Relaxed structures: Fd-3m LuIr2(110) on Im-3m W(110)

1 cell of LuIr2(110) on 6 of W(110), with [1-10] along [1-1-1]; the film is strained by +4.1% and +4.1% in the plane and −3.0% along its normal. The learned potential PET-MAD placed the film on the substrate, for up to three pairs of terminations. DFT then relaxed up to 6 Å on each side of the interface, with the rest of the substrate held and the rest of the film rigid, and the same atoms of each slab alone.

The interface (20 Ir, 10 Lu and 36 W atoms), relaxed in r2SCAN+rVV10:
66
Lattice="-5.4713 0 0 0 -7.7376 0 0 0 38.4" pbc="T T F"
W -4.559 -6.445 7.278
W -1.823 -6.445 7.278
W -5.47 -3.866 7.278
W -2.735 -3.866 7.278
W -3.647 -1.287 7.278
W -0.911 -1.287 7.278
W -5.47 -7.736 9.429
W -2.734 -7.736 9.429
W -3.646 -5.157 9.429
W -0.911 -5.157 9.429
W -4.558 -2.578 9.429
W -1.823 -2.578 9.429
W -4.559 -6.448 11.657
W -1.824 -6.448 11.657
W -2.736 -3.869 11.657
W 0 -3.869 11.657
W -3.647 -1.29 11.657
W -0.912 -1.29 11.657
W -3.65 -5.161 13.891
W -0.913 -5.16 13.884
W -4.559 -2.578 13.884
W -1.821 -2.576 13.891
W -2.736 0 13.896
W 0 0 13.891
W -1.812 -6.451 16.143
W -4.563 -6.444 16.116
W -2.736 -3.869 16.081
W -3.659 -1.285 16.142
W -0.908 -1.292 16.115
W 0 -3.868 16.154
W -3.57 -5.128 18.286
W -1.903 -2.608 18.283
W -2.735 0 18.348
W -0.892 -5.111 18.393
W -4.579 -2.625 18.392
W 0 0.001 18.381
Ir -4.425 -6.253 20.254
Ir -1.037 -1.491 20.252
Ir -2.718 -3.871 20.642
Lu -1.569 -6.552 21.133
Ir -5.46 -3.867 21.093
Lu -3.89 -1.193 21.13
Ir -3.982 -5.561 22.607
Ir -1.479 -2.168 22.608
Ir -5.468 -7.73 23.715
Ir -2.733 -7.736 23.715
Lu -1.361 -4.786 23.767
Lu -4.103 -2.944 23.773
Ir -4.173 -5.889 25.076
Ir -1.287 -1.835 25.077
Lu -1.361 -6.794 26.265
Ir -5.469 -3.865 26.264
Ir -2.728 -3.864 26.266
Lu -4.098 -0.933 26.265
Ir -4.095 -5.81 27.585
Ir -1.361 -1.918 27.583
Lu -1.355 -4.759 28.689
Lu -4.09 -2.974 28.689
Ir -5.461 -7.736 28.757
Ir -2.724 -7.728 28.758
Ir -4.097 -5.909 30.244
Ir -1.363 -1.82 30.242
Ir -5.461 -3.861 31.007
Ir -2.722 -3.869 31.006
Lu -1.358 -6.665 31.128
Lu -4.097 -1.061 31.129

The strained slab of Fd-3m LuIr2(110) alone (20 Ir and 10 Lu atoms), relaxed in r2SCAN+rVV10:
30
Lattice="-5.4713 0 0 0 -7.7376 0 0 0 25.6" pbc="T T F"
Ir -3.737 -6.054 7.305
Ir -1.003 -1.655 7.305
Lu -1.208 -6.734 8.242
Lu -3.943 -0.974 8.241
Ir -2.682 -3.956 8.544
Ir -5.418 -3.75 8.545
Ir -4.212 -5.791 9.726
Ir -1.477 -1.913 9.725
Lu -1.384 -4.791 10.896
Lu -4.12 -2.916 10.897
Ir -0.073 -7.675 10.987
Ir -2.811 -0.034 10.988
Ir -4.052 -5.774 12.244
Ir -1.315 -1.929 12.245
Lu -1.361 -6.784 13.47
Ir -5.47 -3.855 13.469
Ir -2.729 -3.854 13.47
Lu -4.098 -0.923 13.47
Ir -4.096 -5.8 14.789
Ir -1.361 -1.908 14.788
Lu -1.356 -4.749 15.894
Lu -4.09 -2.964 15.894
Ir -5.462 -7.726 15.962
Ir -2.725 -7.718 15.963
Ir -4.097 -5.899 17.448
Ir -1.364 -1.81 17.447
Ir -5.461 -3.851 18.212
Ir -2.722 -3.859 18.21
Lu -1.359 -6.655 18.333
Lu -4.098 -1.051 18.333

The interface (20 Ir, 10 Lu and 36 W atoms), relaxed in r2SCAN+rVV10:
66
Lattice="-5.4713 0 0 0 -7.7376 0 0 0 38.4" pbc="T T F"
W -4.559 -6.445 6.787
W -1.823 -6.445 6.787
W -5.47 -3.866 6.787
W -2.735 -3.866 6.787
W -3.647 -1.287 6.787
W -0.911 -1.287 6.787
W -5.47 -7.736 8.938
W -2.734 -7.736 8.938
W -3.646 -5.157 8.938
W -0.911 -5.157 8.938
W -4.558 -2.578 8.938
W -1.823 -2.578 8.938
W -4.559 -6.448 11.165
W -1.824 -6.448 11.165
W -2.736 -3.869 11.165
W 0 -3.869 11.165
W -3.647 -1.29 11.165
W -0.912 -1.29 11.165
W -2.746 -7.734 13.393
W -0.013 -7.737 13.41
W -3.649 -5.163 13.4
W -0.92 -5.159 13.394
W -4.559 -2.581 13.402
W -1.829 -2.574 13.398
W -4.594 -6.469 15.628
W -2.726 -3.863 15.623
W -0.005 -3.86 15.621
W -3.663 -1.277 15.645
W -0.927 -1.267 15.625
W -1.834 -6.451 15.687
W -3.744 -5.175 17.763
W -4.578 -2.543 17.805
W -1.798 -2.544 17.806
W -2.766 -7.695 17.879
W -0.897 -5.18 17.891
W -0.024 -0.043 18.046
Ir -2.866 -3.927 19.691
Ir -1.615 -6.532 20.034
Ir -4.29 -6.353 20.135
Lu -0.192 -3.508 20.52
Lu -3.069 -1.336 20.473
Ir -0.281 -0.575 21.43
Ir -2.695 -4.954 21.912
Ir -4.301 -2.52 22.835
Lu -0.116 -5.723 22.863
Ir -1.594 -2.563 22.878
Lu -2.867 -7.463 23.025
Ir -0.177 -0.671 24.116
Ir -3.109 -4.385 24.232
Ir -4.309 -6.476 25.412
Ir -1.578 -6.477 25.41
Lu -0.207 -3.545 25.411
Lu -2.941 -1.669 25.411
Ir -2.823 -4.49 26.647
Ir -0.224 -0.674 26.736
Lu -2.943 -7.452 27.912
Lu -0.21 -5.582 27.904
Ir -4.314 -2.579 27.935
Ir -1.538 -2.61 27.965
Ir -3.08 -4.545 29.13
Ir -0.194 -0.744 29.445
Ir -4.265 -6.508 30.276
Ir -1.57 -6.442 30.259
Lu -2.875 -1.681 30.43
Lu -0.168 -3.769 30.553
Ir -2.758 -4.326 31.575

The strained slab of Fd-3m LuIr2(110) alone (20 Ir and 10 Lu atoms), relaxed in r2SCAN+rVV10:
30
Lattice="-5.4713 0 0 0 -7.7376 0 0 0 25.6" pbc="T T F"
Ir -3.195 -4.26 6.689
Lu -0.283 -3.762 7.699
Lu -3.081 -1.7 7.834
Ir -1.672 -6.476 7.916
Ir -4.378 -6.42 7.975
Ir -0.293 -0.688 8.882
Ir -2.85 -4.548 9.129
Lu -2.999 -7.401 10.286
Lu -0.275 -5.574 10.3
Ir -4.396 -2.573 10.264
Ir -1.63 -2.575 10.289
Ir -0.239 -0.634 11.51
Ir -3.197 -4.497 11.562
Ir -4.374 -6.457 12.797
Ir -1.643 -6.457 12.795
Lu -0.272 -3.526 12.796
Lu -3.006 -1.65 12.796
Ir -2.888 -4.471 14.032
Ir -0.289 -0.655 14.121
Lu -3.009 -7.433 15.297
Lu -0.276 -5.562 15.289
Ir -4.379 -2.559 15.32
Ir -1.603 -2.591 15.35
Ir -3.145 -4.526 16.514
Ir -0.259 -0.725 16.83
Ir -1.635 -6.423 17.643
Ir -4.331 -6.489 17.661
Lu -2.94 -1.661 17.815
Lu -0.233 -3.75 17.938
Ir -2.823 -4.306 18.96

The interface (20 Ir, 10 Lu and 36 W atoms), relaxed in r2SCAN+rVV10:
66
Lattice="-5.4713 0 0 0 -7.7376 0 0 0 38.4" pbc="T T F"
W -4.559 -6.445 6.936
W -1.823 -6.445 6.936
W -5.47 -3.866 6.936
W -2.735 -3.866 6.936
W -3.647 -1.287 6.936
W -0.911 -1.287 6.936
W -5.47 -7.736 9.088
W -2.734 -7.736 9.088
W -3.646 -5.157 9.088
W -0.911 -5.157 9.088
W -4.558 -2.578 9.088
W -1.823 -2.578 9.088
W -4.559 -6.448 11.316
W -1.824 -6.448 11.316
W -2.736 -3.869 11.316
W 0 -3.869 11.316
W -3.647 -1.29 11.316
W -0.912 -1.29 11.316
W -3.648 -5.159 13.544
W -1.831 -2.575 13.543
W -5.465 -0.005 13.543
W -0.912 -5.159 13.55
W -4.567 -2.573 13.556
W -2.729 -0.007 13.557
W -4.538 -6.464 15.768
W -1.81 -6.458 15.765
W -2.759 -3.854 15.767
W -0.015 -3.86 15.764
W -3.648 -1.29 15.824
W -0.913 -1.29 15.834
W -3.649 -5.159 17.902
W -0.913 -5.159 17.888
W -1.866 -2.562 17.985
W -5.432 -0.02 17.985
W -2.674 -7.66 18.12
W -4.623 -2.659 18.119
Ir -3.649 -1.292 20.13
Ir -0.914 -1.29 20.119
Lu -4.954 -6.174 20.456
Lu -2.349 -4.148 20.456
Ir -2.246 -7.117 21.356
Ir -5.057 -3.206 21.353
Ir -3.652 -5.16 22.754
Ir -0.916 -5.16 22.752
Lu -2.274 -2.154 22.756
Lu -5.028 -0.433 22.757
Ir -2.293 -7.152 23.905
Ir -5.008 -3.167 23.902
Lu -5.019 -6.1 25.217
Lu -2.282 -4.224 25.217
Ir -3.649 -1.293 25.218
Ir -0.919 -1.294 25.216
Ir -2.284 -7.095 26.491
Ir -5.02 -3.224 26.492
Ir -3.651 -5.166 27.771
Ir -0.909 -5.165 27.77
Lu -2.283 -2.249 27.81
Lu -5.018 -0.345 27.81
Ir -2.283 -7.128 29.026
Ir -5.014 -3.198 29.024
Ir -3.638 -1.299 30.252
Ir -0.909 -1.294 30.253
Lu -5.008 -6.186 30.511
Lu -2.271 -4.15 30.508
Ir -2.259 -6.843 31.482
Ir -4.992 -3.469 31.482

The strained slab of Fd-3m LuIr2(110) alone (20 Ir and 10 Lu atoms), relaxed in r2SCAN+rVV10:
30
Lattice="-5.4713 0 0 0 -7.7376 0 0 0 25.6" pbc="T T F"
Lu -5.024 -6.222 7.293
Lu -2.288 -4.106 7.292
Ir -3.654 -1.296 7.339
Ir -0.919 -1.293 7.339
Ir -2.288 -7.007 8.193
Ir -5.025 -3.32 8.192
Ir -3.656 -5.163 9.612
Ir -0.92 -5.164 9.612
Lu -2.288 -2.158 9.654
Lu -5.024 -0.433 9.655
Ir -2.289 -7.123 10.784
Ir -5.024 -3.203 10.782
Lu -5.024 -6.103 12.098
Lu -2.288 -4.227 12.098
Ir -3.655 -1.296 12.099
Ir -0.925 -1.297 12.097
Ir -2.289 -7.098 13.372
Ir -5.025 -3.227 13.373
Ir -3.657 -5.168 14.652
Ir -0.914 -5.168 14.651
Lu -2.288 -2.252 14.691
Lu -5.023 -0.348 14.691
Ir -2.288 -7.131 15.907
Ir -5.019 -3.201 15.905
Ir -3.643 -1.302 17.133
Ir -0.914 -1.297 17.134
Lu -5.013 -6.189 17.392
Lu -2.277 -4.153 17.389
Ir -2.264 -6.846 18.363
Ir -4.997 -3.472 18.363
